Relaxed point defects in SeAs2Li8 (R-3m)

Each is one defect in a periodic cell, named by the atoms that it adds and removes. Nearby atoms may have rearranged, and its site needn't be the most stable one. Unless it was free, the lattice is the bulk crystal's, which may come from another functional.

One interstitial Se atom (As14Li56Se8, charge -2), loosely relaxed in r2SCAN+rVV10:
78
Lattice="-10.7684 -3.7303 0 -8.6147 7.4606 0 -2.1537 -1.2434 -11.2491" pbc="T T T"
Se -15.153 -1.357 -11.22
Se -10.804 -1.279 -11.219
Se -17.128 2.462 -11.233
Se -8.688 2.574 -11.212
Li -14.929 3.759 -10.675
Li -10.656 -3.721 -10.29
Li -12.96 -0.167 -10.273
Li -4.525 -0.088 -10.312
Li -17.241 -0.012 -10.271
Li -8.772 0.093 -10.27
Li -10.846 3.765 -10.291
Se -12.976 4.957 -9.866
Li -6.433 -1.459 -8.904
Li -13.01 2.641 -8.909
Li -10.981 6.163 -8.913
Li -15.111 -1.298 -8.72
Li -10.772 -1.28 -8.741
Li -17.132 2.528 -8.739
Li -8.652 2.502 -8.72
As -10.768 -3.731 -7.57
As -17.239 -0.016 -7.579
As -12.934 -0.032 -7.559
As -8.654 -0.007 -7.56
Li -8.623 4.994 -7.584
Li -12.928 -2.515 -7.517
Li -15.073 1.218 -7.482
Li -6.492 1.211 -7.527
Li -10.81 1.254 -7.539
Li -12.941 4.967 -7.499
Li -8.624 -2.489 -7.434
As -4.323 0.086 -7.379
As -15.168 3.661 -7.355
As -10.689 3.689 -7.396
Li -6.467 -1.275 -6.271
Li -10.787 -1.209 -6.259
Li -12.952 2.498 -6.28
Li -10.794 6.189 -6.27
Li -15.056 -1.268 -6.218
Li -17.234 2.441 -6.223
Li -8.638 2.493 -6.226
Li -10.778 -3.736 -5.013
Li -12.905 0.034 -4.979
Li -8.591 0.045 -4.976
Li -6.453 3.634 -4.975
Li -4.386 0.046 -4.911
Li -15.12 3.694 -4.904
Li -10.756 3.664 -4.925
Li -8.616 -2.498 -3.758
Li -12.929 4.959 -3.76
Li -12.935 -2.495 -3.745
As -10.782 -1.237 -3.678
Li -15.091 1.237 -3.749
As -12.94 2.465 -3.659
Li -8.619 4.955 -3.733
As -6.48 -1.265 -3.644
Li -10.773 1.24 -3.579
As -17.237 2.469 -3.647
As -8.587 2.46 -3.633
As -4.318 2.508 -3.635
As -10.764 6.212 -3.616
Li -6.448 1.22 -3.464
Li -10.66 -3.683 -2.534
Li -12.974 -0.061 -2.456
Li -8.643 -0.064 -2.454
Li -10.788 3.722 -2.464
Li -4.273 -0.033 -2.439
Li -15.041 3.736 -2.444
Li -6.502 3.798 -2.448
Li -10.462 6.308 -0.966
Li -10.765 -1.234 -0.92
Li -6.56 -1.227 -0.933
Li -12.929 2.332 -0.941
Li -8.607 2.399 -0.946
Li -17.136 2.516 -0.935
Li -4.441 2.553 -0.937
Se -10.401 -3.563 -0.172
Se -4.764 0.252 -0.139
Se -10.777 3.242 -0.147

One interstitial Se atom (As14Li56Se8, charge -1, atomic moments summing to 0.6 μB), relaxed in r2SCAN+rVV10:
78
Lattice="-10.7684 -3.7303 0 -8.6147 7.4606 0 -2.1537 -1.2434 -11.2491" pbc="T T T"
Se -15.108 -1.343 -11.225
Se -10.736 -1.26 -11.238
Se -17.134 2.456 -11.226
Se -8.63 2.504 -11.243
Li -10.778 3.758 -10.487
Li -14.971 3.704 -10.359
Li -10.655 -3.712 -10.338
Li -12.945 -0.137 -10.327
Li -4.307 -0.096 -10.316
Li -17.219 -0.015 -10.298
Li -8.654 0.014 -10.28
Se -12.802 4.885 -9.619
Li -13.01 2.512 -8.891
Li -10.856 6.279 -8.887
Li -6.316 -1.378 -8.778
Li -10.806 -1.275 -8.768
Li -8.638 2.495 -8.775
Li -15.105 -1.283 -8.728
Li -17.203 2.509 -8.738
As -10.804 -3.715 -7.593
As -17.289 -0.009 -7.583
As -12.96 0.004 -7.58
As -8.668 0.021 -7.562
Li -10.83 1.254 -7.613
Li -8.649 5.014 -7.604
Li -12.951 -2.464 -7.47
Li -8.653 -2.467 -7.499
Li -15.133 1.221 -7.487
Li -6.497 1.231 -7.548
As -10.782 3.734 -7.545
As -4.341 0.116 -7.362
As -15.216 3.67 -7.379
Li -13.022 5.01 -7.269
Li -10.796 -1.182 -6.274
Li -13.025 2.439 -6.284
Li -8.578 2.45 -6.253
Li -10.792 6.27 -6.267
Li -15.113 -1.26 -6.197
Li -6.544 -1.22 -6.207
Li -17.275 2.483 -6.224
Li -10.782 -3.699 -5.01
Li -12.93 0.007 -4.978
Li -8.671 0.02 -4.969
Li -10.816 3.705 -4.98
Li -6.475 3.721 -4.978
Li -4.339 0.023 -4.901
Li -15.147 3.689 -4.912
Li -12.941 -2.5 -3.693
Li -8.631 -2.506 -3.676
As -10.789 -1.24 -3.695
Li -15.097 1.23 -3.702
Li -6.469 1.23 -3.678
As -12.95 2.467 -3.689
As -8.619 2.47 -3.692
Li -12.95 4.958 -3.717
Li -8.634 4.959 -3.726
As -6.487 -1.258 -3.619
Li -10.789 1.234 -3.621
As -17.249 2.463 -3.649
As -4.325 2.495 -3.614
As -10.787 6.202 -3.646
Li -10.732 -3.736 -2.53
Li -12.957 -0.047 -2.46
Li -8.599 -0.035 -2.467
Li -10.788 3.7 -2.517
Li -6.485 3.745 -2.466
Li -4.319 -0.018 -2.45
Li -15.049 3.731 -2.445
Li -10.722 -1.227 -0.965
Li -12.924 2.37 -0.96
Li -8.601 2.399 -0.965
Li -17.138 2.508 -0.954
Li -6.477 -1.258 -0.913
Li -4.357 2.496 -0.915
Li -10.684 6.187 -0.889
Se -10.442 -3.565 -0.178
Se -10.769 3.327 -0.177
Se -4.484 0.084 -0.048

One interstitial As atom (As15Li56Se7, charge +1), loosely relaxed in r2SCAN+rVV10:
78
Lattice="-10.7684 -3.7303 0 -8.6147 7.4606 0 -2.1537 -1.2434 -11.2491" pbc="T T T"
Se -10.734 -1.321 -11.243
Se -12.867 2.404 -11.24
Li -4.312 -0.098 -10.354
Li -10.738 -3.816 -10.335
Li -12.888 -0.054 -10.316
Li -8.605 -0.111 -10.296
Li -15.042 3.631 -10.324
Li -10.739 3.705 -10.294
Li -17.177 -0.093 -10.212
Li -14.9 -1.43 -8.771
Li -10.888 -1.421 -8.765
Li -6.423 -1.329 -8.795
Li -17.233 2.419 -8.791
Li -12.881 2.437 -8.769
Li -8.589 2.417 -8.803
Li -10.765 6.311 -8.767
Li -15.053 1.153 -7.733
Li -10.745 1.153 -7.67
As -10.738 -3.806 -7.593
Li -8.587 -2.552 -7.603
As -17.212 -0.061 -7.583
As -12.907 -0.077 -7.579
As -8.575 -0.065 -7.624
As -4.289 -0.077 -7.599
Li -6.429 1.188 -7.626
As -15.049 3.639 -7.598
As -10.743 3.64 -7.61
Li -12.889 4.902 -7.558
Li -8.6 4.904 -7.62
Li -12.9 -2.566 -6.972
Li -6.445 -1.259 -6.322
Li -10.633 -1.249 -6.298
Li -17.211 2.428 -6.285
Li -12.893 2.365 -6.285
Li -8.643 2.398 -6.319
Li -10.7 6.031 -6.277
Li -15.136 -1.298 -6.248
Li -4.256 -0.193 -5.062
Li -10.754 -3.748 -5.047
Li -12.824 -0.138 -5.039
Li -8.526 -0.039 -5.039
Li -10.768 3.596 -5.027
Li -6.582 3.635 -5.031
Li -14.994 3.81 -5.038
Li -15.081 1.244 -4.548
As -12.965 -2.575 -3.853
Li -8.566 4.924 -3.775
Li -8.551 -2.584 -3.737
As -6.402 -1.298 -3.687
As -10.585 -1.247 -3.705
Li -10.753 1.183 -3.726
Li -6.437 1.17 -3.743
As -8.625 2.427 -3.681
As -10.742 5.937 -3.681
As -12.973 2.341 -3.625
As -17.162 2.398 -3.634
As -4.442 2.613 -3.629
Li -12.907 4.832 -3.599
Li -10.855 -3.733 -2.486
Li -12.82 -0.251 -2.51
Li -8.514 -0.043 -2.459
Li -4.192 -0.04 -2.488
Li -10.696 3.573 -2.458
Li -15.073 3.724 -2.535
Li -6.613 3.662 -2.501
Li -15.053 1.165 -1.946
Li -10.704 -1.296 -0.915
Li -6.419 -1.326 -0.939
Li -4.324 2.306 -0.883
Li -12.796 2.442 -0.908
Li -8.578 2.406 -0.888
Li -17.324 2.482 -0.914
Li -10.737 6.099 -0.922
Se -12.952 -0.057 -0.052
Se -15.048 3.573 -0.062
Se -4.287 -0.118 -0.022
Se -6.385 3.699 -0.045
Se -8.618 7.419 -0.013

One interstitial As atom (As15Li56Se7, charge +3), loosely relaxed in r2SCAN+rVV10:
78
Lattice="-10.7684 -3.7303 0 -8.6147 7.4606 0 -2.1537 -1.2434 -11.2491" pbc="T T T"
Se -10.777 -1.251 -11.22
Se -6.391 -1.296 -11.181
Se -15.075 -1.223 -11.222
Se -8.604 2.447 -11.23
Se -17.276 2.471 -11.229
Se -12.938 2.573 -11.18
Se -10.852 6.161 -11.18
Li -17.244 -0.012 -10.451
Li -10.786 -3.709 -10.363
Li -12.899 -0.011 -10.367
Li -8.652 -0.033 -10.366
Li -4.297 0.12 -10.437
Li -10.672 3.641 -10.428
Li -15.207 3.673 -10.419
Li -12.924 4.98 -9.555
Li -10.791 -1.243 -8.764
Li -6.565 -1.095 -8.75
Li -15.123 -0.904 -8.817
Li -17.496 2.276 -8.811
Li -8.303 2.327 -8.817
Li -10.579 6.199 -8.756
Li -13.024 2.324 -8.748
Li -8.628 -2.476 -7.663
Li -12.913 -2.503 -7.602
As -4.282 -0.211 -7.633
As -12.968 -0.03 -7.554
Li -10.788 1.223 -7.606
As -14.974 3.825 -7.613
As -10.937 3.785 -7.625
As -10.738 -3.765 -7.547
As -17.233 -0.021 -7.535
As -8.622 0.028 -7.545
Li -6.393 1.206 -7.266
Li -15.11 1.315 -7.321
Li -8.655 4.915 -7.286
As -12.939 4.95 -6.663
Li -10.755 -1.279 -6.209
Li -15.036 -1.124 -6.16
Li -8.581 2.376 -6.169
Li -17.329 2.52 -6.169
Li -10.648 6.373 -6.165
Li -6.731 -1.259 -6.139
Li -12.831 2.232 -6.127
Li -10.756 -3.699 -4.886
Li -12.89 -0.115 -4.889
Li -8.709 0.012 -4.889
Li -4.332 0.001 -4.926
Li -15.065 3.684 -4.916
Li -10.756 3.729 -4.916
Li -6.486 3.733 -4.913
Li -12.936 4.956 -3.819
Li -8.621 -2.502 -3.651
As -10.77 6.207 -3.666
Li -12.937 -2.515 -3.582
As -10.783 -1.263 -3.617
As -6.485 -1.249 -3.635
Li -15.086 1.212 -3.637
Li -10.791 1.226 -3.604
Li -6.495 1.231 -3.638
As -17.232 2.475 -3.633
As -12.935 2.461 -3.633
As -8.647 2.485 -3.637
As -4.328 2.451 -3.633
Li -8.621 4.966 -3.622
Li -15.065 3.729 -2.452
Li -6.464 3.71 -2.452
Li -10.741 -3.726 -2.424
Li -4.345 -0.054 -2.445
Li -12.939 -0.003 -2.437
Li -8.635 -0.018 -2.436
Li -10.812 3.733 -2.441
Li -10.778 6.212 -1.074
Li -6.501 -1.263 -0.924
Li -10.774 -1.228 -0.928
Li -17.233 2.465 -0.937
Li -12.94 2.485 -0.92
Li -8.619 2.469 -0.939
Li -4.312 2.461 -0.93

One interstitial As atom (As15Li56Se7, charge -1), loosely relaxed in r2SCAN+rVV10:
78
Lattice="-10.7684 -3.7303 0 -8.6147 7.4606 0 -2.1537 -1.2434 -11.2491" pbc="T T T"
Se -10.759 -1.281 -11.241
Se -15.062 -1.243 -11.238
Se -8.564 2.427 -11.245
Li -15.028 3.718 -10.952
Li -17.205 -0.01 -10.356
Li -12.872 0 -10.315
Li -8.566 -0.004 -10.304
Li -4.268 0.022 -10.304
Li -10.723 3.702 -10.317
Li -10.753 -3.726 -10.236
Li -6.407 -1.229 -8.873
Li -17.226 2.467 -8.917
Li -12.865 2.47 -8.883
Li -15.037 -1.194 -8.759
Li -8.56 2.481 -8.767
Li -10.789 6.181 -8.757
Li -10.692 -1.282 -8.735
As -15.04 3.722 -8.585
As -10.702 -3.736 -7.563
As -17.186 0.025 -7.592
As -12.882 0.011 -7.584
As -8.544 -0.03 -7.565
As -4.27 -0.027 -7.584
As -10.744 3.714 -7.597
Li -8.396 -2.596 -7.536
Li -12.878 -2.491 -7.497
Li -10.723 1.225 -7.545
Li -6.397 1.246 -7.523
Li -15.035 1.438 -7.532
Li -13.053 4.857 -7.505
Li -8.585 4.975 -7.522
Li -15.023 -1.118 -6.289
Li -8.574 2.45 -6.282
Li -10.813 6.151 -6.276
Li -10.626 -1.306 -6.237
Li -6.386 -1.198 -6.098
Li -17.24 2.422 -6.122
Li -12.829 2.432 -6.115
As -15.029 3.709 -6.129
Li -10.81 -3.803 -4.96
Li -12.788 -0.05 -4.961
Li -4.223 0.15 -4.999
Li -6.489 3.637 -4.969
Li -10.665 3.654 -4.979
Li -8.522 0.044 -4.936
Li -8.235 -2.718 -4.545
Li -15.043 1.527 -4.315
Li -13.139 4.817 -4.269
As -8.558 2.461 -3.703
As -4.249 2.57 -3.738
As -10.809 6.181 -3.717
Li -12.894 -2.483 -3.604
As -10.615 -1.359 -3.634
Li -10.678 1.149 -3.585
Li -8.631 4.924 -3.578
As -6.493 -1.171 -3.459
Li -6.373 1.278 -3.525
As -12.744 2.379 -3.55
As -17.323 2.472 -3.479
Li -14.917 3.614 -2.722
Li -10.791 -3.788 -2.513
Li -4.28 -0.237 -2.534
Li -13.048 0.098 -2.488
Li -8.545 0.053 -2.481
Li -10.86 3.753 -2.54
Li -6.24 3.855 -2.499
Li -8.475 -2.595 -2.03
Li -10.831 -1.19 -0.958
Li -12.836 2.409 -0.97
Li -4.261 2.45 -1.026
Li -8.547 2.514 -1.033
Li -10.665 6.233 -0.977
Li -6.4 -1.108 -0.881
Li -17.26 2.349 -0.898
Se -15.187 3.741 -0.196
Se -4.216 0.083 -0.116
Se -10.63 3.703 -0.12
Se -10.71 -3.693 -0.012

One interstitial As atom (As15Li56Se7, charge -3), loosely relaxed in r2SCAN+rVV10:
78
Lattice="-10.7684 -3.7303 0 -8.6147 7.4606 0 -2.1537 -1.2434 -11.2491" pbc="T T T"
Se -15.208 -1.402 -11.178
Se -10.881 -1.315 -11.171
Se -17.035 2.48 -11.23
Se -8.74 2.66 -11.169
Li -5.054 -0.048 -10.349
Li -10.603 -3.743 -10.217
Li -12.983 -0.2 -10.216
Li -17.227 0.013 -10.214
Li -8.917 0.186 -10.21
Li -10.89 3.935 -10.069
As -13.18 5.079 -10.114
Li -6.774 -1.898 -9.187
Li -2.664 -1.061 -9.097
Li -13.35 2.813 -9.119
Li -15.075 -1.344 -8.667
Li -10.758 -1.339 -8.69
Li -8.627 2.531 -8.689
Li -17.048 2.595 -8.722
Li -10.851 1.295 -7.673
Li -12.97 5.012 -7.717
Li -8.643 5.029 -7.658
As -17.234 -0.03 -7.55
As -8.661 0.004 -7.552
As -10.715 -3.715 -7.529
As -12.927 -0.047 -7.524
Li -6.468 1.177 -7.53
Li -12.873 -2.519 -7.399
Li -15.059 1.204 -7.423
As -10.703 3.723 -7.391
As -4.269 0.116 -7.251
As -15.167 3.647 -7.293
Li -8.616 -2.481 -7.214
Li -6.374 -1.32 -6.35
Li -12.921 2.557 -6.354
Li -10.836 6.17 -6.285
Li -14.965 -1.247 -6.177
Li -10.744 -1.106 -6.206
Li -17.219 2.348 -6.189
Li -8.666 2.507 -6.215
Li -10.741 -3.782 -5.001
Li -12.866 0.112 -4.955
Li -8.359 0.124 -4.941
Li -6.409 3.382 -4.93
Li -15.101 3.667 -4.873
Li -10.748 3.654 -4.925
Li -4.65 0.197 -4.804
Li -12.931 -2.532 -3.991
Li -12.893 5.008 -3.887
Li -8.598 -2.493 -3.835
Li -8.553 4.909 -3.812
As -10.785 -1.249 -3.651
Li -15.066 1.227 -3.746
As -12.909 2.478 -3.679
As -6.481 -1.288 -3.638
As -8.509 2.413 -3.587
As -17.199 2.473 -3.628
As -4.286 2.511 -3.589
As -10.666 6.168 -3.598
Li -10.736 1.239 -3.528
Li -6.305 1.122 -2.705
Li -10.578 -3.64 -2.527
Li -10.761 3.723 -2.479
Li -14.979 3.758 -2.454
Li -12.945 -0.185 -2.439
Li -8.712 -0.131 -2.433
Li -6.534 3.868 -2.429
Li -3.899 -0.044 -2.306
Li -12.929 2.234 -0.978
Li -10.047 6.189 -1.008
Li -6.679 -1.305 -0.945
Li -8.612 2.394 -0.933
Li -17.023 2.527 -0.943
Li -4.504 2.699 -0.943
Li -10.817 -1.31 -0.821
Se -5.107 0.426 -0.323
Se -10.795 3.119 -0.198
Se -18.84 3.855 -0.16
Li -12.594 5.009 -0.111

One interstitial As atom (As15Li56Se7, charge -2, atomic moments summing to 0.5 μB), relaxed in r2SCAN+rVV10:
78
Lattice="-10.7684 -3.7303 0 -8.6147 7.4606 0 -2.1537 -1.2434 -11.2491" pbc="T T T"
Se -15.201 -1.371 -11.229
Se -10.873 -1.298 -11.212
Se -8.768 2.635 -11.17
Li -4.64 -0.181 -10.919
Li -14.968 3.751 -10.646
Li -10.701 -3.734 -10.265
Li -13.009 -0.175 -10.274
Li -17.254 -0.001 -10.245
Li -8.879 0.148 -10.234
Li -10.639 4.047 -9.992
As -12.954 5.083 -9.936
Li -6.399 -1.225 -8.989
Li -12.862 2.706 -9.013
Li -2.51 -0.953 -8.864
Li -17.16 2.555 -8.768
Li -15.075 -1.44 -8.722
Li -10.823 -1.301 -8.725
Li -8.575 2.504 -8.668
Li -15.018 1.237 -7.697
As -10.734 -3.703 -7.557
As -17.204 0.009 -7.557
As -12.893 -0.016 -7.569
Li -10.767 1.258 -7.566
As -15.068 3.715 -7.566
Li -8.619 5.023 -7.563
Li -8.566 -2.465 -7.511
As -8.601 0.023 -7.541
Li -12.84 5.027 -7.529
Li -6.444 1.251 -7.4
As -10.655 3.692 -7.353
Li -12.878 -2.461 -7.307
As -4.269 0.132 -7.195
Li -12.921 2.481 -6.364
Li -6.391 -1.299 -6.315
Li -15.034 -1.179 -6.197
Li -10.659 -1.173 -6.219
Li -17.177 2.366 -6.237
Li -8.679 2.512 -6.163
Li -10.817 6.215 -6.19
Li -10.707 -3.783 -5.001
Li -12.928 0.042 -4.993
Li -15.054 3.718 -5.003
Li -8.306 0.105 -4.944
Li -6.444 3.441 -4.919
Li -10.862 3.762 -4.927
Li -4.642 0.154 -4.778
Li -12.975 -2.551 -4.001
Li -10.75 1.191 -3.88
Li -8.649 -2.505 -3.767
Li -15.105 1.217 -3.772
Li -8.609 4.883 -3.787
As -10.828 -1.283 -3.674
As -12.948 2.446 -3.737
As -17.248 2.465 -3.666
As -6.509 -1.307 -3.645
As -8.54 2.391 -3.574
As -4.325 2.5 -3.58
Li -12.936 4.97 -3.633
As -10.721 6.137 -3.566
Li -6.356 1.119 -2.76
Li -10.798 -3.714 -2.511
Li -12.949 -0.13 -2.485
Li -8.781 -0.073 -2.465
Li -10.79 3.476 -2.53
Li -15.105 3.706 -2.503
Li -6.536 3.852 -2.431
Li -3.952 -0.016 -2.338
Li -6.634 -1.296 -0.968
Li -13.018 2.293 -1.019
Li -10.313 5.65 -0.958
Li -10.805 -1.236 -0.912
Li -8.675 2.425 -0.901
Li -17.192 2.543 -0.95
Li -4.511 2.674 -0.923
Se -4.962 0.352 -0.233
Se -10.903 3.207 -0.191
Se -10.5 -3.583 -0.112
Se -15.034 3.694 -0.016

Se in place of one Li atom (As14Li55Se8, charge -1), loosely relaxed in r2SCAN+rVV10:
77
Lattice="-10.7684 -3.7303 0 -8.6147 7.4606 0 -2.1537 -1.2434 -11.2491" pbc="T T T"
Se -12.876 -4.942 -11.153
Se -6.544 -1.228 -11.197
Se -12.947 2.418 -11.195
Li -17.208 -0.011 -10.353
Li -10.759 -3.717 -10.34
Li -12.927 0.01 -10.305
Li -8.631 0.009 -10.28
Li -4.313 0.084 -10.333
Li -15.164 3.677 -10.282
Li -10.707 3.693 -10.338
Li -14.985 -1.299 -8.818
Li -10.87 -1.337 -8.826
Li -6.344 -1.256 -8.78
Li -17.387 2.413 -8.825
Li -12.902 2.596 -8.773
Li -8.632 2.624 -8.83
Li -10.748 6.233 -8.615
Li -8.535 -2.462 -7.768
Li -10.784 1.179 -7.765
As -10.757 3.604 -7.754
As -10.642 -3.654 -7.747
As -4.419 0.086 -7.748
Li -15.071 1.256 -7.701
Li -6.512 1.312 -7.748
As -12.939 -0.071 -7.604
As -8.614 0.008 -7.611
As -17.276 0.064 -7.625
As -14.995 3.755 -7.593
Li -12.922 -2.663 -7.217
Li -12.746 5.076 -7.233
Li -8.771 5.082 -7.21
Li -10.685 -1.219 -6.361
Li -8.649 2.403 -6.363
Li -17.126 2.571 -6.351
Li -15.185 -1.191 -6.35
Li -6.521 -1.18 -6.342
Li -12.915 2.365 -6.328
Li -10.691 -3.691 -5.179
Li -4.352 0.048 -5.192
Li -10.775 3.658 -5.191
Se -10.757 6.215 -5.182
Li -6.566 3.799 -5.056
Li -12.923 -0.129 -5.047
Li -8.623 0 -5.035
Li -14.975 3.794 -5.04
Li -8.597 -2.496 -3.779
Li -15.078 1.239 -3.836
Li -10.791 1.223 -3.797
Li -6.473 1.264 -3.804
Li -12.919 -2.641 -3.693
As -10.776 -1.282 -3.722
As -6.435 -1.228 -3.721
As -17.262 2.485 -3.722
As -12.914 2.511 -3.722
As -8.652 2.512 -3.732
As -4.294 2.459 -3.729
Li -12.798 5.049 -3.714
Li -8.752 5.05 -3.716
As -10.774 6.215 -2.739
Li -6.478 3.751 -2.55
Li -12.924 -0.018 -2.546
Li -8.62 0.009 -2.529
Li -15.053 3.732 -2.542
Li -10.714 -3.703 -2.39
Li -4.374 0.031 -2.421
Li -10.777 3.664 -2.421
Li -6.479 -1.246 -0.954
Li -12.932 2.483 -0.974
Li -8.61 2.487 -0.959
Li -4.311 2.488 -0.969
Li -10.768 -1.235 -0.942
Li -17.229 2.483 -0.95
Li -10.781 6.217 -0.276
Se -12.923 0.02 -0.067
Se -8.625 0.022 -0.06
Se -15.076 3.713 -0.064
Se -6.44 3.724 -0.07

As in place of one Li atom (As15Li55Se7, charge +4), loosely relaxed in r2SCAN+rVV10:
77
Lattice="-10.7684 -3.7303 0 -8.6147 7.4606 0 -2.1537 -1.2434 -11.2491" pbc="T T T"
Se -10.774 -1.259 -11.226
Se -15.047 -1.236 -11.225
Se -6.428 -1.244 -11.225
Se -17.267 2.466 -11.226
Se -12.926 2.534 -11.237
Se -8.621 2.493 -11.227
Li -10.752 -3.724 -10.452
Li -8.605 0.003 -10.511
Li -17.241 -0.024 -10.419
Li -12.892 0.018 -10.449
Li -4.33 0.068 -10.417
Li -15.138 3.712 -10.417
Li -10.738 3.685 -10.434
Li -10.784 6.203 -8.967
Li -6.941 -1.451 -8.826
Li -15.089 -0.789 -8.825
Li -10.671 -0.749 -8.833
Li -8.308 2.186 -8.818
Li -16.926 2.328 -8.804
Li -13.237 2.283 -8.809
Li -12.87 -2.325 -8.174
Li -13.085 4.938 -8.085
Li -8.512 4.852 -8.125
As -17.179 -0.067 -7.569
As -12.885 0.09 -7.568
As -15.172 3.721 -7.573
As -10.923 -3.87 -7.506
As -4.088 -0.105 -7.48
As -8.597 -0.004 -7.542
As -10.804 3.942 -7.486
Li -6.387 1.188 -7.207
Li -8.695 -2.487 -7.075
Li -15.081 1.257 -7.054
Li -10.723 1.31 -7.051
As -10.763 6.206 -6.416
Li -14.819 -1.318 -6.252
Li -17.428 2.296 -6.255
Li -6.349 -1.399 -6.232
Li -11.015 -1.288 -6.249
Li -12.996 2.73 -6.245
Li -8.492 2.664 -6.227
Li -8.634 0.002 -4.978
Li -6.315 3.691 -4.95
Li -10.682 -3.669 -4.914
Li -4.385 0.051 -4.884
Li -12.931 0.155 -4.944
Li -15.187 3.647 -4.95
Li -10.761 3.61 -4.893
As -10.761 6.226 -4.015
Li -12.924 -2.42 -3.743
As -10.759 -1.268 -3.685
As -6.443 -1.214 -3.658
Li -6.511 1.271 -3.698
As -17.236 2.496 -3.684
As -12.913 2.498 -3.661
As -8.653 2.495 -3.662
As -4.311 2.483 -3.655
Li -8.558 4.942 -3.741
Li -12.976 4.952 -3.74
Li -8.568 -2.459 -3.647
Li -10.77 1.194 -3.592
Li -15.077 1.249 -3.516
Li -10.634 -3.662 -2.488
Li -12.91 -0.034 -2.457
Li -8.589 0.005 -2.468
Li -6.504 3.708 -2.461
Li -15.053 3.773 -2.457
Li -4.471 0.105 -2.422
Li -10.775 3.613 -2.439
Li -10.77 -1.214 -0.962
Li -17.21 2.459 -0.967
Li -6.475 -1.268 -0.927
Li -12.951 2.486 -0.927
Li -8.612 2.483 -0.935
Li -4.291 2.532 -0.929
Li -10.788 6.221 -0.61
Se -0.027 -0.013 -0.066

As in place of one Li atom (As15Li55Se7, charge -2), loosely relaxed in r2SCAN+rVV10:
77
Lattice="-10.7684 -3.7303 0 -8.6147 7.4606 0 -2.1537 -1.2434 -11.2491" pbc="T T T"
Se -12.864 -4.933 -11.156
Se -6.566 -1.224 -11.187
Se -12.96 2.409 -11.189
Li -10.724 3.701 -10.354
Li -10.752 -3.71 -10.346
Li -17.191 -0.022 -10.346
Li -12.928 0.026 -10.288
Li -8.636 0.015 -10.253
Li -4.324 0.071 -10.347
Li -15.168 3.676 -10.271
Li -10.921 -1.361 -8.816
Li -14.931 -1.328 -8.814
Li -6.3 -1.282 -8.772
Li -17.443 2.378 -8.821
Li -12.902 2.658 -8.768
Li -8.63 2.686 -8.827
Li -10.741 6.241 -8.627
As -10.626 -3.644 -7.771
Li -8.526 -2.461 -7.8
As -4.431 0.098 -7.778
Li -10.786 1.177 -7.798
Li -6.516 1.319 -7.773
As -10.754 3.595 -7.781
Li -15.068 1.26 -7.708
As -12.942 -0.086 -7.589
As -8.613 0.011 -7.601
As -17.287 0.073 -7.614
As -14.976 3.767 -7.577
Li -12.647 5.136 -7.058
Li -12.921 -2.777 -7.028
Li -8.867 5.142 -7.034
Li -10.679 -1.22 -6.358
Li -8.657 2.402 -6.361
Li -17.125 2.582 -6.351
Li -15.191 -1.196 -6.35
Li -6.52 -1.183 -6.336
Li -12.902 2.364 -6.324
Li -10.713 -3.704 -5.191
Li -4.337 0.04 -5.208
Li -10.77 3.687 -5.205
As -10.765 6.218 -5.184
Li -6.562 3.8 -5.051
Li -12.929 -0.128 -5.04
Li -8.62 0.002 -5.027
Li -14.973 3.785 -5.031
Li -12.918 -2.696 -3.792
Li -8.607 -2.503 -3.778
Li -15.077 1.236 -3.804
Li -10.79 1.232 -3.798
Li -6.463 1.253 -3.789
Li -12.754 5.072 -3.817
Li -8.789 5.071 -3.807
As -10.772 -1.272 -3.715
As -6.447 -1.237 -3.709
As -17.25 2.483 -3.717
As -12.917 2.498 -3.716
As -8.642 2.499 -3.724
As -4.298 2.463 -3.722
As -10.766 6.209 -2.77
Li -12.919 -0.058 -2.551
Li -6.508 3.766 -2.556
Li -8.624 0.009 -2.531
Li -15.021 3.751 -2.547
Li -10.749 -3.724 -2.405
Li -4.332 0 -2.43
Li -10.78 3.701 -2.435
Li -10.764 -1.244 -0.952
Li -6.476 -1.237 -0.964
Li -17.228 2.493 -0.968
Li -12.923 2.474 -0.994
Li -8.62 2.491 -0.968
Li -4.325 2.478 -0.987
Li -10.794 6.22 -0.379
Se -12.92 0.014 -0.068
Se -8.63 0.03 -0.055
Se -15.07 3.706 -0.064
Se -6.439 3.73 -0.07
